Relaxed structures from a DFT study of a vacancy of Mo beside an adatom of H in free-standing monolayer 2H-MoSe2

They can include metastable forms and reference structures, such as a clean host or a free molecule. Learned potentials proposed many of the starting structures, and made any amorphous part.

A slab (HMo35Se72, charge +1), relaxed in HSE06:
108
Lattice="19.6876 0 0 -9.8438 17.05 0 0 0 19" pbc="T T F"
Se -0.021 2.098 7.103
Se 3.275 1.884 7.243
Se 1.651 4.794 7.235
Se 16.428 1.828 7.31
Se 6.571 1.883 7.282
Se 9.849 1.89 7.296
Se 13.133 1.881 7.308
Se 4.932 4.736 7.266
Se 8.209 4.733 7.287
Se 11.484 4.73 7.291
Se 14.765 4.724 7.285
Se -1.662 4.792 7.252
Se -3.289 7.593 7.28
Se 0 7.614 7.264
Se 3.291 7.603 7.276
Se 6.571 7.584 7.298
Se 9.841 7.58 7.304
Se 13.117 7.577 7.295
Se -4.93 10.426 7.299
Se -1.641 10.434 7.292
Se 1.649 10.438 7.299
Se 4.932 10.43 7.321
Se 8.21 10.434 7.348
Se 11.465 10.43 7.324
Se -6.595 13.283 7.342
Se -3.282 13.261 7.303
Se 0.006 13.268 7.306
Se 3.297 13.268 7.338
Se -4.886 16.078 7.294
Se -1.634 16.1 7.301
Se 1.645 16.1 7.313
Se 6.573 13.264 7.387
Se 9.824 13.309 7.421
Se 4.935 16.084 7.362
Se -8.241 16.166 7.414
Se 8.387 16.164 7.715
Mo 4.915 2.832 8.912
Mo 8.201 2.839 8.94
Mo 11.487 2.84 8.949
Mo 14.784 2.837 8.946
Mo -1.598 2.873 8.865
Mo 1.633 2.883 8.861
Mo 0 5.713 8.897
Mo 3.292 5.699 8.91
Mo 6.563 5.677 8.933
Mo 9.845 5.678 8.944
Mo 13.127 5.675 8.94
Mo 16.395 5.698 8.929
Mo -4.923 8.525 8.942
Mo -1.641 8.533 8.932
Mo 1.64 8.533 8.933
Mo -3.281 11.368 8.95
Mo -6.548 17.021 8.906
Mo 6.57 0.004 8.951
Mo 9.843 0.002 8.955
Mo 13.114 -0.001 8.978
Mo 4.923 8.521 8.95
Mo 8.204 8.515 8.966
Mo 11.483 8.519 8.958
Mo 6.554 11.348 9.007
Mo 0 11.371 8.95
Mo 3.28 11.362 8.972
Mo 9.851 11.364 9.016
Mo 13.124 11.353 8.965
Mo -4.913 14.202 8.966
Mo -1.64 14.208 8.955
Mo 1.636 14.21 8.971
Mo 4.917 14.201 9.023
Mo 8.16 14.143 9.108
Mo -8.175 14.204 9.082
Mo 6.518 17.021 9.055
Se 0.035 1.831 10.407
Se 3.238 1.893 10.535
Se -1.625 4.746 10.549
Se 1.642 4.752 10.537
Se 6.548 1.905 10.588
Se 9.839 1.902 10.599
Se 13.13 1.913 10.606
Se 16.454 1.927 10.594
Se 4.911 4.724 10.568
Se 8.199 4.731 10.59
Se 11.486 4.735 10.596
Se 14.772 4.738 10.591
Se -3.277 7.58 10.587
Se -0.001 7.579 10.576
Se 3.273 7.567 10.584
Se 6.555 7.554 10.601
Se 9.848 7.559 10.607
Se 13.132 7.565 10.596
Se -4.91 10.405 10.604
Se -1.64 10.415 10.595
Se 1.629 10.407 10.604
Se 4.898 10.383 10.63
Se 8.202 10.381 10.645
Se 11.506 10.39 10.631
Se -6.502 13.211 10.647
Se 3.25 13.244 10.639
Se -3.269 13.254 10.61
Se -0.009 13.256 10.611
Se -8.187 16.055 10.619
Se -4.922 16.108 10.604
Se -1.642 16.106 10.605
Se 1.617 16.106 10.621
Se 6.497 13.188 10.705
Se 9.855 13.22 10.719
Se 4.847 16.101 10.673
Se 8.118 16.058 10.828
H 7.218 15.567 11.897

A slab (HMo35Se72, charge +1, net moment 2 μB), relaxed in HSE06:
108
Lattice="19.6876 0 0 -9.8438 17.05 0 0 0 19" pbc="T T F"
Se 6.558 1.887 7.725
Se 9.835 1.898 7.698
Se 13.114 1.899 7.68
Se 16.418 1.89 7.678
Se 1.642 4.739 7.699
Se 4.923 4.718 7.713
Se 8.202 4.735 7.7
Se 11.479 4.742 7.692
Se 14.758 4.744 7.683
Se -1.646 4.795 7.667
Se -3.289 7.592 7.693
Se 0.001 7.59 7.691
Se 3.285 7.577 7.69
Se 6.569 7.576 7.694
Se 9.846 7.584 7.7
Se 13.119 7.586 7.7
Se -4.925 10.425 7.718
Se -1.647 10.426 7.7
Se 1.635 10.419 7.689
Se 4.922 10.414 7.687
Se 8.223 10.433 7.708
Se 11.489 10.433 7.723
Se -3.29 13.265 7.734
Se -0.012 13.26 7.699
Se 3.263 13.25 7.685
Se 6.55 13.255 7.688
Se -1.648 16.102 7.714
Se 1.618 16.101 7.688
Se 4.851 16.076 7.657
Se 8.12 16.09 7.723
Se -0.016 1.921 7.769
Se 3.261 1.855 7.771
Se -6.55 13.263 7.766
Se 9.867 13.313 7.763
Se -4.924 16.097 7.768
Se -8.359 16.187 8.131
Mo 13.106 0.001 9.333
Mo 11.484 2.844 9.341
Mo 14.764 2.841 9.324
Mo -1.639 2.924 9.32
Mo -0.005 5.697 9.345
Mo 9.843 5.686 9.348
Mo 13.123 5.685 9.342
Mo 16.399 5.693 9.337
Mo -1.642 8.529 9.346
Mo 1.644 8.528 9.342
Mo 4.925 8.524 9.341
Mo 8.204 8.528 9.349
Mo 0 11.364 9.348
Mo 3.277 11.361 9.338
Mo 6.555 11.363 9.343
Mo 1.633 14.206 9.342
Mo 4.899 14.202 9.336
Mo 6.481 17.003 9.306
Mo 6.586 0.002 9.389
Mo 9.844 0.003 9.352
Mo 4.926 2.834 9.385
Mo 8.205 2.846 9.359
Mo 1.66 2.889 9.396
Mo 3.282 5.692 9.351
Mo 6.565 5.687 9.351
Mo 11.483 8.527 9.36
Mo 14.763 8.521 9.355
Mo 13.132 11.349 9.391
Mo -3.276 11.361 9.369
Mo 9.853 11.378 9.379
Mo -4.904 14.199 9.418
Mo -1.634 14.207 9.368
Mo 8.154 14.179 9.382
Mo -8.141 14.168 9.465
Mo -6.486 17.038 9.483
Se 16.426 1.878 10.95
Se 8.141 16.092 10.934
Se -0.019 1.949 10.959
Se 6.584 1.908 11.03
Se 9.854 1.901 11.002
Se 13.129 1.899 10.984
Se 8.207 4.745 11.004
Se 11.485 4.737 10.994
Se 14.763 4.727 10.986
Se -1.648 4.771 11.004
Se 1.637 4.788 11.021
Se 4.927 4.752 11.009
Se -3.281 7.576 10.998
Se 0.002 7.591 10.996
Se 3.285 7.588 10.997
Se 6.563 7.582 10.999
Se 9.839 7.575 11.003
Se 13.123 7.568 11.004
Se -4.904 10.392 11.024
Se -1.628 10.411 11.008
Se 1.644 10.417 10.995
Se 4.916 10.414 10.993
Se 8.195 10.417 11.004
Se 11.479 10.402 11.03
Se -3.245 13.241 11.037
Se 6.51 13.237 11.01
Se 0.012 13.254 11.005
Se 3.267 13.252 10.991
Se -1.607 16.101 11.022
Se 1.639 16.102 10.994
Se 4.88 16.089 10.995
H -9.178 16.674 11.013
Se 3.283 1.933 11.068
Se -6.503 13.191 11.089
Se 9.815 13.266 11.051
Se -4.823 16.088 11.094
Se -7.925 15.951 11.343

A slab (HMo35Se72, charge +1, net moment 4 μB), relaxed in HSE06:
108
Lattice="19.6876 0 0 -9.8438 17.05 0 0 0 19" pbc="T T F"
Se 3.304 1.902 7.234
Se 6.58 1.895 7.237
Se 9.85 1.894 7.24
Se 4.934 4.748 7.235
Se 8.21 4.738 7.236
Se 11.485 4.732 7.242
Se 14.762 4.723 7.248
Se -1.647 4.786 7.208
Se 1.65 4.794 7.199
Se -3.291 7.584 7.237
Se -0.002 7.594 7.237
Se 3.286 7.594 7.231
Se 6.567 7.581 7.24
Se 9.843 7.576 7.243
Se 13.12 7.573 7.237
Se -4.925 10.413 7.241
Se -1.644 10.421 7.235
Se 1.637 10.424 7.241
Se 4.914 10.415 7.249
Se -6.538 13.238 7.227
Se -3.277 13.255 7.244
Se -0.001 13.258 7.242
Se -4.884 16.083 7.213
Se -1.63 16.098 7.235
Se 13.122 1.884 7.252
Se 16.425 1.865 7.279
Se 0.012 1.96 7.334
Se 8.195 10.417 7.256
Se 11.474 10.418 7.255
Se 6.536 13.239 7.274
Se 3.273 13.255 7.261
Se 9.83 13.275 7.289
Se 1.632 16.097 7.251
Se 4.882 16.081 7.268
Se -8.205 16.105 7.394
Se 8.285 16.155 7.597
Mo 3.395 0.004 8.892
Mo 9.838 0 8.895
Mo 8.212 2.843 8.888
Mo 11.485 2.839 8.897
Mo 14.757 2.831 8.906
Mo 4.94 2.851 8.884
Mo -1.663 2.953 8.892
Mo 1.708 2.95 8.875
Mo -3.281 5.691 8.889
Mo -0.001 5.694 8.883
Mo 3.285 5.706 8.882
Mo 6.57 5.687 8.887
Mo 9.845 5.681 8.891
Mo 13.125 5.683 8.892
Mo -1.648 8.531 8.888
Mo 1.643 8.531 8.888
Mo 4.92 8.52 8.893
Mo 8.203 8.52 8.899
Mo 11.486 8.517 8.895
Mo 14.758 8.52 8.891
Mo 6.544 11.339 8.918
Mo -6.555 11.36 8.899
Mo -3.282 11.358 8.892
Mo -0.008 11.364 8.893
Mo 3.271 11.357 8.903
Mo 9.831 11.354 8.915
Mo -8.144 14.124 8.913
Mo -4.92 14.206 8.895
Mo -1.637 14.208 8.892
Mo 1.627 14.202 8.904
Mo 4.895 14.193 8.935
Mo -3.265 17.042 8.887
Mo 3.253 17.048 8.917
Mo 8.128 14.123 8.978
Mo 6.458 16.999 8.959
Se 0.015 1.894 10.365
Se -8.196 16.116 10.403
Se 3.297 1.909 10.533
Se 6.575 1.896 10.536
Se 9.842 1.897 10.546
Se 4.929 4.747 10.534
Se 8.206 4.736 10.541
Se 11.483 4.738 10.544
Se 14.762 4.738 10.542
Se -3.287 7.584 10.541
Se -0.002 7.589 10.535
Se 3.281 7.583 10.544
Se 6.562 7.571 10.545
Se 9.846 7.569 10.546
Se 13.124 7.572 10.547
Se -4.918 10.408 10.547
Se -1.645 10.416 10.545
Se 1.627 10.413 10.548
Se 11.488 10.403 10.55
Se -3.275 13.254 10.54
Se -1.638 16.1 10.547
Se 13.112 1.901 10.561
Se 16.421 1.914 10.553
Se -1.637 4.791 10.566
Se 1.649 4.785 10.557
Se 4.899 10.392 10.559
Se 8.197 10.395 10.564
Se -6.52 13.236 10.577
Se 3.246 13.239 10.567
Se 6.497 13.189 10.609
Se 9.87 13.235 10.579
Se -0.013 13.253 10.55
Se -4.88 16.09 10.567
Se 1.608 16.097 10.558
Se 4.833 16.08 10.605
Se 8.136 16.058 10.648
H 7.327 15.596 11.801

A slab (HMo35Se72, charge +1), relaxed in HSE06:
108
Lattice="19.6876 0 0 -9.8438 17.05 0 0 0 19" pbc="T T F"
Se 3.274 1.892 7.182
Se 6.573 1.895 7.212
Se 9.856 1.894 7.236
Se 0.027 2.016 7.215
Se 4.925 4.747 7.22
Se 8.207 4.736 7.232
Se 11.488 4.727 7.242
Se 14.768 4.714 7.246
Se -1.643 4.76 7.228
Se 1.654 4.832 7.196
Se -3.285 7.586 7.23
Se 0.001 7.61 7.227
Se 3.291 7.601 7.237
Se 6.566 7.58 7.245
Se 9.841 7.572 7.244
Se 13.121 7.568 7.237
Se -4.924 10.414 7.23
Se -1.635 10.428 7.231
Se 1.65 10.433 7.245
Se -6.562 13.243 7.222
Se -3.269 13.252 7.225
Se 0.014 13.264 7.24
Se -8.159 16.064 7.247
Se -4.868 16.07 7.179
Se -1.62 16.1 7.225
Se 16.449 1.847 7.314
Se 13.142 1.885 7.267
Se 4.928 10.424 7.26
Se 8.2 10.416 7.272
Se 11.471 10.412 7.252
Se 3.296 13.266 7.276
Se 6.568 13.266 7.311
Se 9.808 13.266 7.3
Se 1.653 16.103 7.257
Se 4.921 16.09 7.301
Se 8.335 16.184 7.609
Mo 4.917 2.837 8.849
Mo 1.632 2.927 8.8
Mo -6.499 17.005 8.822
Mo 9.844 0.003 8.891
Mo 13.115 0 8.931
Mo 8.203 2.837 8.877
Mo 11.486 2.838 8.899
Mo 14.776 2.837 8.922
Mo -1.618 2.916 8.931
Mo -3.289 5.697 8.885
Mo 0 5.719 8.874
Mo 3.291 5.702 8.881
Mo 6.561 5.677 8.884
Mo 9.845 5.676 8.89
Mo 13.129 5.676 8.891
Mo -1.642 8.537 8.882
Mo 1.643 8.537 8.889
Mo 4.926 8.524 8.901
Mo 8.204 8.511 8.906
Mo 11.485 8.513 8.894
Mo 14.762 8.525 8.883
Mo 6.554 11.346 8.933
Mo -3.281 11.364 8.88
Mo 0 11.372 8.891
Mo 3.282 11.363 8.913
Mo 9.846 11.352 8.928
Mo 13.129 11.354 8.889
Mo -4.913 14.204 8.868
Mo -1.636 14.208 8.88
Mo 1.637 14.209 8.91
Mo 11.506 14.15 8.909
Mo -3.274 17.047 8.862
Mo 8.177 14.135 9.019
Mo 4.915 14.203 8.957
Mo 6.502 17.005 8.995
Se -8.267 16.163 10.33
Se -0.01 1.925 10.45
Se 3.236 1.879 10.457
Se 6.546 1.893 10.513
Se 9.833 1.897 10.541
Se 4.918 4.716 10.523
Se 8.2 4.725 10.534
Se 11.484 4.736 10.544
Se 14.769 4.747 10.55
Se 1.638 4.755 10.52
Se -3.284 7.592 10.535
Se -0.001 7.598 10.537
Se 3.28 7.579 10.544
Se 6.561 7.557 10.549
Se 9.849 7.561 10.549
Se 13.13 7.571 10.54
Se -4.915 10.414 10.537
Se -1.644 10.425 10.537
Se -6.525 13.245 10.548
Se -3.278 13.26 10.527
Se -0.013 13.261 10.547
Se -4.905 16.095 10.521
Se -1.649 16.105 10.529
Se 13.117 1.907 10.569
Se 16.428 1.911 10.584
Se -1.641 4.812 10.551
Se 1.63 10.419 10.551
Se 4.906 10.393 10.571
Se 8.205 10.386 10.573
Se 11.504 10.396 10.554
Se 3.253 13.245 10.578
Se 6.515 13.191 10.624
Se 9.875 13.224 10.61
Se 1.611 16.103 10.563
Se 4.847 16.088 10.624
Se 8.139 16.047 10.735
H 7.269 15.54 11.821

A slab (HMo35Se72, net moment 3 μB), relaxed in HSE06:
108
Lattice="19.6876 0 0 -9.8438 17.05 0 0 0 19" pbc="T T F"
Se 0.058 1.901 7.244
Se 3.305 1.908 7.202
Se 6.582 1.897 7.216
Se 9.857 1.893 7.229
Se -1.627 4.722 7.218
Se 8.213 4.741 7.222
Se 11.492 4.73 7.228
Se 14.774 4.705 7.234
Se 1.653 4.777 7.195
Se 4.934 4.751 7.216
Se -3.284 7.569 7.216
Se -0.001 7.583 7.215
Se 3.285 7.589 7.218
Se 6.568 7.587 7.23
Se 9.843 7.584 7.228
Se 13.122 7.573 7.219
Se -4.931 10.421 7.216
Se -1.644 10.418 7.214
Se 1.638 10.421 7.227
Se 4.915 10.418 7.243
Se 11.464 10.436 7.236
Se -6.572 13.281 7.221
Se -3.28 13.258 7.216
Se -0.001 13.258 7.226
Se -4.888 16.094 7.196
Se -1.631 16.1 7.218
Se 1.637 16.096 7.244
Se 16.45 1.837 7.295
Se 13.139 1.878 7.251
Se 8.195 10.435 7.252
Se 3.274 13.256 7.258
Se 6.537 13.254 7.286
Se 9.818 13.314 7.296
Se 4.9 16.079 7.284
Se -8.196 16.157 7.263
Se 8.317 16.166 7.635
Mo 3.346 0.008 8.848
Mo 1.684 2.899 8.844
Mo 8.214 2.845 8.872
Mo 11.492 2.839 8.886
Mo 14.774 2.824 8.905
Mo -1.607 2.869 8.907
Mo 4.94 2.851 8.86
Mo -3.274 5.676 8.869
Mo 0.006 5.689 8.865
Mo 3.288 5.698 8.867
Mo 6.571 5.688 8.872
Mo 9.851 5.685 8.875
Mo 13.133 5.68 8.874
Mo -1.645 8.524 8.864
Mo 1.638 8.525 8.871
Mo 4.917 8.52 8.882
Mo 8.205 8.528 8.887
Mo 11.487 8.527 8.875
Mo 14.763 8.523 8.864
Mo 6.54 11.343 8.915
Mo -6.564 11.375 8.871
Mo -3.285 11.363 8.864
Mo -0.01 11.361 8.874
Mo 3.266 11.354 8.895
Mo 9.834 11.375 8.907
Mo -8.174 14.215 8.91
Mo -4.916 14.212 8.866
Mo -1.643 14.206 8.871
Mo 1.623 14.199 8.895
Mo 4.886 14.188 8.942
Mo -3.267 17.048 8.866
Mo -0.006 17.048 8.881
Mo 3.253 17.043 8.916
Mo 8.122 14.144 8.998
Mo 6.474 16.993 8.988
Se 0.035 1.867 10.444
Se -8.216 16.148 10.449
Se 3.29 1.901 10.497
Se 6.57 1.897 10.516
Se 9.842 1.897 10.529
Se 4.929 4.739 10.516
Se 8.21 4.738 10.523
Se 11.49 4.741 10.527
Se 14.774 4.738 10.529
Se -1.625 4.764 10.533
Se 1.648 4.754 10.524
Se -3.283 7.576 10.514
Se -0.005 7.58 10.516
Se 3.275 7.575 10.526
Se 6.564 7.572 10.53
Se 9.852 7.576 10.527
Se 13.13 7.577 10.521
Se -4.923 10.418 10.515
Se -1.652 10.413 10.518
Se 1.618 10.406 10.532
Se 11.494 10.418 10.53
Se -0.023 13.249 10.532
Se -6.534 13.262 10.534
Se -3.283 13.256 10.516
Se -4.906 16.101 10.525
Se -1.648 16.099 10.525
Se 1.601 16.094 10.549
Se 13.118 1.901 10.553
Se 16.436 1.908 10.565
Se 4.894 10.388 10.55
Se 8.203 10.405 10.553
Se 3.232 13.232 10.563
Se 6.487 13.184 10.615
Se 9.878 13.262 10.575
Se 4.822 16.075 10.613
Se 8.117 16.047 10.719
H 7.24 15.544 11.805

A slab (HMo35Se72, net moment 1 μB), relaxed in HSE06:
108
Lattice="19.6876 0 0 -9.8438 17.05 0 0 0 19" pbc="T T F"
Se 3.317 1.917 7.212
Se 6.585 1.9 7.241
Se 1.646 4.749 7.229
Se 8.216 4.746 7.249
Se 4.937 4.757 7.238
Se -0.004 7.568 7.249
Se 3.28 7.581 7.247
Se -6.555 13.271 7.234
Se -3.275 13.255 7.246
Se -8.169 16.146 7.248
Se -4.886 16.096 7.223
Se -1.631 16.1 7.247
Se 0.041 1.829 7.27
Se 16.414 1.842 7.311
Se 9.856 1.897 7.256
Se 13.134 1.888 7.282
Se -1.632 4.701 7.258
Se 11.491 4.737 7.259
Se 14.771 4.722 7.265
Se -3.281 7.563 7.254
Se 6.569 7.592 7.254
Se 9.846 7.591 7.257
Se 13.124 7.58 7.256
Se -4.926 10.418 7.252
Se -1.643 10.411 7.251
Se 1.633 10.413 7.256
Se 4.909 10.415 7.267
Se 8.2 10.443 7.276
Se 11.472 10.443 7.259
Se 6.515 13.245 7.288
Se -0.003 13.254 7.256
Se 3.267 13.255 7.282
Se 9.804 13.329 7.31
Se 1.633 16.097 7.267
Se 4.903 16.087 7.305
Se 8.244 16.121 7.541
Mo 3.344 0.039 8.86
Mo 6.577 0.001 8.892
Mo 9.837 0 8.908
Mo -1.609 2.812 8.92
Mo 8.214 2.849 8.898
Mo 11.485 2.846 8.914
Mo 14.774 2.844 8.935
Mo 1.679 2.854 8.872
Mo 4.941 2.859 8.882
Mo 0.006 5.671 8.897
Mo 3.289 5.687 8.891
Mo 6.572 5.693 8.897
Mo 9.851 5.692 8.904
Mo 13.129 5.686 8.909
Mo 16.411 5.671 8.909
Mo -4.92 8.522 8.902
Mo -1.642 8.516 8.901
Mo 1.635 8.516 8.901
Mo 4.916 8.518 8.907
Mo 8.205 8.536 8.911
Mo 11.486 8.539 8.905
Mo -6.563 11.378 8.901
Mo -3.282 11.363 8.899
Mo -0.009 11.358 8.906
Mo 3.263 11.351 8.92
Mo 6.536 11.351 8.934
Mo 9.845 11.388 8.922
Mo -8.144 14.249 8.905
Mo -4.915 14.209 8.89
Mo -1.643 14.206 8.901
Mo 1.62 14.202 8.921
Mo 3.25 17.038 8.936
Mo 4.89 14.189 8.955
Mo 8.091 14.16 8.978
Mo 6.458 17.047 9.011
Se -8.249 16.177 10.443
Se 0.059 1.773 10.458
Se 3.306 1.904 10.529
Se 6.57 1.901 10.54
Se 1.649 4.726 10.545
Se 4.931 4.744 10.542
Se 8.209 4.743 10.549
Se -0.003 7.564 10.549
Se -4.923 10.421 10.549
Se -3.283 13.26 10.546
Se -4.916 16.107 10.541
Se 9.839 1.9 10.557
Se 13.113 1.902 10.574
Se 16.412 1.913 10.604
Se -1.619 4.72 10.558
Se 11.485 4.746 10.559
Se 14.769 4.75 10.569
Se -3.279 7.571 10.553
Se 3.274 7.565 10.552
Se 6.565 7.578 10.555
Se 9.849 7.586 10.555
Se 13.126 7.586 10.554
Se -1.649 10.41 10.553
Se 1.62 10.401 10.561
Se 4.895 10.389 10.573
Se 8.209 10.421 10.57
Se 11.49 10.434 10.559
Se -0.022 13.249 10.561
Se 3.236 13.236 10.583
Se 6.489 13.195 10.625
Se -6.54 13.273 10.56
Se 9.855 13.304 10.56
Se -1.649 16.101 10.553
Se 1.601 16.096 10.576
Se 4.825 16.078 10.625
Se 8.118 16.064 10.697
H 7.248 15.558 11.788

A slab (HMo35Se72, net moment 3 μB), relaxed in HSE06:
108
Lattice="19.6876 0 0 -9.8438 17.05 0 0 0 19" pbc="T T F"
Se 3.308 1.911 7.676
Se 6.588 1.901 7.685
Se 9.861 1.897 7.7
Se 13.141 1.88 7.726
Se -1.625 4.716 7.698
Se 8.219 4.746 7.692
Se 11.496 4.735 7.701
Se 14.776 4.708 7.712
Se 1.654 4.772 7.67
Se 4.939 4.754 7.686
Se -3.281 7.568 7.69
Se 0.001 7.579 7.69
Se 3.287 7.59 7.689
Se 6.573 7.593 7.699
Se 9.847 7.591 7.7
Se 13.123 7.578 7.693
Se -4.928 10.422 7.689
Se -1.641 10.416 7.687
Se 1.639 10.42 7.698
Se 4.916 10.421 7.714
Se 8.199 10.444 7.723
Se 11.464 10.447 7.708
Se -6.563 13.281 7.69
Se -3.274 13.258 7.687
Se 0.002 13.257 7.698
Se 3.274 13.257 7.732
Se -4.873 16.094 7.666
Se -1.624 16.101 7.688
Se 1.639 16.097 7.714
Se -8.16 16.151 7.727
Se 16.449 1.838 7.776
Se 0.055 1.874 7.753
Se 6.528 13.255 7.757
Se 9.816 13.338 7.771
Se 4.902 16.081 7.76
Se 8.317 16.167 8.132
Mo 3.365 0.009 9.318
Mo 6.586 0.001 9.336
Mo 8.218 2.85 9.341
Mo 1.688 2.902 9.326
Mo 4.947 2.856 9.33
Mo -3.271 5.678 9.347
Mo 0.01 5.687 9.342
Mo 3.292 5.699 9.337
Mo 6.576 5.694 9.341
Mo 9.854 5.691 9.346
Mo 13.134 5.685 9.349
Mo -4.922 8.524 9.338
Mo -1.643 8.524 9.338
Mo 1.64 8.525 9.342
Mo 11.489 8.536 9.347
Mo -6.561 11.379 9.342
Mo -3.281 11.364 9.336
Mo -0.008 11.361 9.346
Mo -4.909 14.212 9.337
Mo -1.639 14.207 9.342
Mo 9.84 0 9.352
Mo 11.493 2.844 9.359
Mo 14.775 2.826 9.383
Mo -1.616 2.866 9.389
Mo 4.921 8.522 9.351
Mo 8.209 8.536 9.357
Mo 6.543 11.346 9.387
Mo 3.265 11.354 9.367
Mo 9.834 11.39 9.378
Mo -8.155 14.224 9.38
Mo 1.622 14.201 9.367
Mo 4.884 14.187 9.418
Mo 3.251 17.043 9.389
Mo 8.102 14.157 9.466
Mo 6.458 17.005 9.479
Se -8.169 16.137 10.937
Se 0.047 1.898 10.951
Se 3.303 1.904 10.969
Se 6.576 1.902 10.986
Se 9.844 1.901 11
Se 13.115 1.902 11.027
Se 4.935 4.744 10.986
Se 8.213 4.743 10.993
Se 11.491 4.746 11
Se 14.773 4.743 11.005
Se -1.622 4.764 11.012
Se 1.656 4.759 11.001
Se -3.281 7.579 10.989
Se -0.002 7.581 10.99
Se 3.279 7.576 10.996
Se 6.568 7.577 10.999
Se 9.855 7.583 10.998
Se 13.13 7.584 10.994
Se -4.921 10.42 10.987
Se -1.649 10.413 10.991
Se 1.62 10.405 11.004
Se 4.896 10.388 11.02
Se 8.208 10.414 11.025
Se 11.491 10.43 11.001
Se -0.022 13.249 11.004
Se 3.229 13.231 11.036
Se -6.524 13.261 11.007
Se -3.277 13.256 10.988
Se 9.871 13.292 11.04
Se -4.89 16.101 10.997
Se -1.642 16.1 10.997
Se 1.599 16.095 11.021
H 9.162 16.669 10.998
Se 16.433 1.915 11.053
Se 6.48 13.179 11.095
Se 4.803 16.072 11.099
Se 7.909 15.939 11.334

A slab (HMo35Se72, net moment 5 μB), relaxed in HSE06:
108
Lattice="19.6876 0 0 -9.8438 17.05 0 0 0 19" pbc="T T F"
Se 3.274 1.891 7.286
Se 6.564 1.891 7.271
Se 9.842 1.894 7.269
Se 13.119 1.892 7.279
Se 16.405 1.887 7.299
Se 4.919 4.739 7.27
Se 8.202 4.735 7.268
Se 11.482 4.735 7.273
Se 14.762 4.739 7.282
Se -1.65 4.782 7.257
Se 1.633 4.773 7.25
Se -3.288 7.587 7.274
Se -0.005 7.591 7.276
Se 3.279 7.588 7.265
Se 6.561 7.578 7.268
Se 9.842 7.577 7.273
Se 13.122 7.577 7.274
Se -4.918 10.411 7.275
Se -1.641 10.42 7.271
Se 1.636 10.422 7.269
Se 4.913 10.414 7.27
Se 8.198 10.416 7.279
Se 11.485 10.416 7.282
Se -6.528 13.231 7.258
Se 6.537 13.243 7.271
Se -3.273 13.252 7.277
Se -0.001 13.257 7.27
Se 3.273 13.257 7.278
Se 9.837 13.264 7.299
Se -4.893 16.078 7.252
Se -1.633 16.096 7.266
Se 1.631 16.099 7.271
Se 4.892 16.091 7.271
Se -0.02 1.879 7.442
Se -8.224 16.093 7.441
Se 8.239 16.125 7.458
Mo 9.84 -0.002 8.92
Mo 4.926 2.845 8.922
Mo 8.203 2.84 8.918
Mo 11.477 2.841 8.924
Mo 14.751 2.846 8.933
Mo -1.686 2.945 8.936
Mo 1.681 2.94 8.936
Mo -3.285 5.704 8.931
Mo -0.004 5.698 8.927
Mo 3.277 5.703 8.918
Mo 6.561 5.685 8.917
Mo 9.84 5.682 8.92
Mo 13.119 5.686 8.926
Mo -1.647 8.534 8.925
Mo 1.642 8.534 8.921
Mo 4.918 8.523 8.919
Mo 8.198 8.52 8.923
Mo 11.483 8.52 8.926
Mo 14.762 8.524 8.928
Mo -6.547 11.354 8.932
Mo -3.277 11.358 8.926
Mo -0.002 11.366 8.923
Mo 3.273 11.36 8.924
Mo 6.543 11.35 8.93
Mo 9.84 11.353 8.933
Mo -8.137 14.118 8.936
Mo -4.912 14.198 8.929
Mo -1.634 14.206 8.922
Mo 1.63 14.205 8.925
Mo 4.906 14.2 8.935
Mo -6.458 17.038 8.937
Mo -3.267 17.037 8.92
Mo 3.257 17.043 8.931
Mo 8.143 14.131 8.951
Mo 6.464 17.036 8.951
Se 0.008 1.911 10.456
Se -8.188 16.104 10.453
Se 8.211 16.107 10.548
Se 3.287 1.899 10.575
Se 6.567 1.892 10.567
Se 9.837 1.894 10.572
Se 13.108 1.896 10.579
Se 16.396 1.908 10.58
Se 4.921 4.743 10.566
Se 8.199 4.735 10.568
Se 11.477 4.736 10.573
Se 14.757 4.745 10.578
Se -1.644 4.787 10.609
Se 1.644 4.789 10.599
Se -3.286 7.591 10.582
Se -0.001 7.594 10.573
Se 3.281 7.587 10.573
Se 6.558 7.573 10.571
Se 9.839 7.572 10.572
Se 13.12 7.575 10.578
Se -4.913 10.41 10.582
Se -1.638 10.421 10.578
Se 1.635 10.42 10.576
Se 4.906 10.404 10.577
Se 8.195 10.405 10.578
Se 11.487 10.408 10.578
Se -6.521 13.233 10.61
Se 6.518 13.219 10.603
Se 9.85 13.246 10.582
Se -3.267 13.252 10.575
Se -0.003 13.256 10.576
Se 3.262 13.25 10.577
Se -4.875 16.08 10.601
Se -1.633 16.099 10.575
Se 1.619 16.098 10.578
Se 4.863 16.086 10.605
H 7.456 15.673 11.75
